Relaxed point defects in LaP7 (P21/c)

Each is one defect in a periodic cell, named by the atoms that it adds and removes. Nearby atoms may have rearranged, and its site needn't be the most stable one. Unless it was free, the lattice is the bulk crystal's, which may come from another functional.

Sr in place of one La atom (La7P56Sr, charge +1), loosely relaxed in r2SCAN:
64
Lattice="-6.5839 0 7.9767 -7.5111 0 -7.9753 0 -11.7608 0" pbc="T T T"
P -6.775 -1.252 -6.503
Sr -8.381 -9.991 -6.318
P -6.483 -7.244 -6.077
P -7.095 -3.35 -5.98
P -5.608 -10.141 -5.12
P -7.973 -6.33 -4.711
P -5.788 -3.696 -4.197
P -4.795 -0.221 -4.234
P -9.791 -11.593 -3.848
P -8.754 -8.107 -3.765
P -9.066 -1.839 -3.575
P -6.562 -5.493 -3.264
P -10.082 -4.707 -2.588
P -3.016 -4.658 -2.522
La -11.436 -7.584 -2.366
La -4.325 -7.498 -2.172
P -2.821 -10.41 -2.141
P -9.893 -10.396 -2.013
P -7.417 -8.501 -2.028
P -10.41 -2.6 -1.996
P -3.382 -2.546 -2.003
P -8.036 -4.561 -1.911
La -6.451 -1.779 -1.744
P -7.799 -10.59 -1.446
P -4.268 -11.316 -0.746
P -11.198 -11.462 -0.6
P -8.77 -7.78 -0.418
P -1.773 -7.728 -0.401
P -9.04 -2.339 -0.262
P -2.079 -2.18 -0.243
P -8.127 -5.75 -0.083
P -1.05 -5.739 -0.062
P -12.972 -6.045 0.076
P -5.957 -5.97 0.102
P -5.007 -9.477 0.199
P -12.307 -4.018 0.399
P -5.292 -3.944 0.413
P -11.925 -9.72 0.595
P -2.881 -0.398 0.716
P -9.748 -0.547 0.751
P -6.361 -1.169 1.447
La -7.567 -9.983 1.718
P -6.066 -7.176 1.915
P -3.75 -9.176 2.013
P -6.666 -3.274 2.009
P -11.252 -1.515 2.035
P -10.457 -9.022 2.099
P -4.305 -1.316 2.105
La -9.687 -4.145 2.27
La -2.665 -4.088 2.255
P -4.003 -7.05 2.553
P -11.058 -6.988 2.668
P -7.521 -6.242 3.283
P -5.111 -9.854 3.611
P -5.328 -3.624 3.777
P -4.439 -0.128 3.937
P -9.232 -11.592 4.017
P -8.273 -8.045 4.219
P -8.592 -1.867 4.371
P -6.097 -5.42 4.721
P -6.982 -8.448 6
P -7.548 -4.5 6.116
La -5.99 -1.777 6.273
P -7.321 -10.562 6.429

Sr in place of one La atom (La7P56Sr, atomic moments summing to 0.5 μB), relaxed in r2SCAN:
64
Lattice="-6.5839 0 7.9767 -7.5111 0 -7.9753 0 -11.7608 0" pbc="T T T"
P -6.8 -1.202 -6.518
Sr -8.138 -10.04 -6.175
P -6.507 -7.2 -6.11
P -7.112 -3.304 -5.978
P -7.977 -6.3 -4.711
P -5.454 -9.851 -4.352
P -5.794 -3.66 -4.206
P -4.822 -0.127 -4.054
P -9.732 -11.643 -3.91
P -8.753 -8.066 -3.738
P -9.054 -1.896 -3.584
P -6.561 -5.465 -3.272
P -3.031 -4.685 -2.577
P -10.097 -4.708 -2.546
La -11.404 -7.656 -2.273
La -4.394 -7.66 -2.274
P -9.826 -10.439 -2.103
P -2.773 -10.413 -2.101
P -7.437 -8.465 -1.985
P -10.417 -2.59 -1.994
P -3.353 -2.573 -2.01
P -8.041 -4.556 -1.898
La -6.425 -1.772 -1.733
P -7.761 -10.586 -1.459
P -4.224 -11.356 -0.733
P -11.273 -11.338 -0.707
P -1.765 -7.76 -0.464
P -8.8 -7.787 -0.383
P -9.091 -2.224 -0.238
P -2.048 -2.226 -0.241
P -8.131 -5.757 -0.079
P -1.083 -5.755 -0.091
P -12.994 -6.001 0.055
P -5.959 -6.01 0.072
P -12.021 -9.523 0.239
P -5.009 -9.547 0.22
P -12.338 -3.974 0.395
P -5.288 -3.986 0.401
P -9.863 -0.422 0.728
P -2.818 -0.426 0.721
P -6.346 -1.185 1.446
La -7.663 -9.992 1.708
P -6.057 -7.221 1.885
P -10.705 -9.186 2.001
P -3.701 -9.209 1.992
P -6.664 -3.295 1.989
P -11.315 -1.335 2.105
P -4.28 -1.348 2.086
La -9.714 -4.103 2.256
La -2.671 -4.118 2.261
P -11.049 -7.07 2.547
P -4.002 -7.091 2.536
P -7.529 -6.284 3.25
P -5.073 -9.895 3.586
P -5.34 -3.659 3.764
P -4.392 -0.158 3.912
P -9.234 -11.618 4.06
P -8.3 -8.082 4.191
P -8.553 -1.877 4.389
P -6.102 -5.471 4.695
P -6.963 -8.451 5.943
P -7.566 -4.544 6.067
La -5.946 -1.768 6.264
P -7.271 -10.555 6.489

Sr in place of one La atom (La15P112Sr, charge -1), relaxed in r2SCAN:
128
Lattice="0.4636 11.7608 7.976 -0.4636 11.7608 -7.976 -13.6314 0 7.9774" pbc="T T T"
Sr -1.095 13.508 -6.228
P -4.866 11.622 -4.062
P -2.696 11.883 -3.903
P -1.725 15.464 -3.723
P -2.016 9.861 -3.583
P -3.042 7.054 -2.55
La -4.383 15.868 -2.266
P -2.784 13.087 -2.093
P -0.407 3.295 -1.998
P -3.375 9.163 -1.989
P -0.402 15.068 -1.982
P -0.981 7.229 -1.909
P -0.988 18.969 -1.896
La -6.431 9.982 -1.719
P -7.751 12.945 -1.437
P -0.726 12.948 -1.437
P -11.27 12.198 -0.711
P -4.238 12.18 -0.713
P -1.784 4.008 -0.423
P -1.763 15.743 -0.374
P -9.089 9.531 -0.224
P -2.046 9.532 -0.223
P -2.06 21.294 -0.231
P -1.091 6.012 -0.099
P -1.085 17.768 -0.073
P -5.963 5.744 0.082
P -5.963 17.511 0.081
P -5.013 13.981 0.228
P -5.289 7.767 0.4
P -5.291 19.535 0.403
P -9.864 11.333 0.719
P -2.824 11.333 0.72
P -6.347 10.571 1.427
P -13.381 10.549 1.451
La -7.671 13.532 1.721
La -0.621 13.528 1.724
P -6.072 4.546 1.902
P -6.062 16.306 1.896
P -3.705 2.57 1.997
P -6.66 8.459 1.99
P -3.689 14.337 1.997
P -10.707 14.358 2
P -6.667 20.219 1.995
P -11.324 10.431 2.097
P -4.289 10.418 2.086
P -4.296 22.188 2.085
La -2.669 7.64 2.263
La -9.717 7.65 2.27
La -2.672 19.418 2.27
P -4.005 16.452 2.549
P -4.014 4.683 2.551
P -11.035 16.476 2.553
P -7.533 5.458 3.272
P -0.459 5.458 3.272
P -7.521 17.212 3.273
P -0.478 17.225 3.259
P -5.083 1.891 3.591
P -5.063 13.65 3.59
P -12.043 13.682 3.619
P -12.375 8.094 3.76
P -5.333 8.097 3.755
P -5.338 19.862 3.758
P -11.407 11.647 3.914
P -4.398 11.619 3.902
P -9.238 11.882 4.067
P -2.23 11.884 4.061
P -8.309 3.658 4.222
P -8.293 15.41 4.222
P -1.249 15.418 4.194
P -8.567 9.857 4.392
P -1.546 9.861 4.384
P -8.583 21.618 4.382
P -13.159 6.296 4.705
P -6.118 6.302 4.704
P -13.153 18.076 4.706
P -6.111 18.062 4.707
P -9.633 7.061 5.43
P -2.578 7.052 5.415
P -9.628 18.824 5.423
La -10.965 4.101 5.721
La -10.958 15.861 5.71
La -3.908 15.862 5.706
P -9.344 1.323 5.881
P -9.345 13.092 5.88
P -2.307 13.087 5.872
P -6.974 3.298 5.981
P -9.948 9.176 5.981
P -2.912 9.162 5.979
P -6.967 15.051 5.988
P -9.95 20.936 5.983
P -7.575 7.211 6.081
P -7.571 18.971 6.079
La -13.019 9.997 6.246
La -5.965 9.982 6.255
P -7.29 12.938 6.546
P -0.245 12.937 6.464
P -10.813 12.182 7.252
P -3.778 12.178 7.25
P -8.343 3.983 7.578
P -8.343 15.741 7.577
P -8.627 9.536 7.752
P -7.672 6.007 7.897
P -7.672 17.766 7.895
P -12.543 5.764 8.058
P -12.542 17.495 8.051
P -11.575 2.227 8.213
P -11.592 13.977 8.204
P -4.558 13.983 8.196
P -11.884 7.796 8.362
P -11.859 19.515 8.369
P -9.402 11.34 8.691
P -2.372 11.33 8.691
P -12.926 10.589 9.413
P -5.892 10.57 9.411
La -7.21 13.535 9.695
P -12.625 4.564 9.868
P -12.648 16.3 9.873
P -13.242 8.476 9.97
P -10.269 14.342 9.974
P -13.223 20.201 9.961
P -10.866 10.433 10.063
La -9.26 7.655 10.244
P -10.591 16.455 10.531
P -11.639 13.656 11.57
P -11.917 8.119 11.738
P -10.961 11.63 11.886
P -8.787 11.886 12.037
La -12.555 9.997 14.24
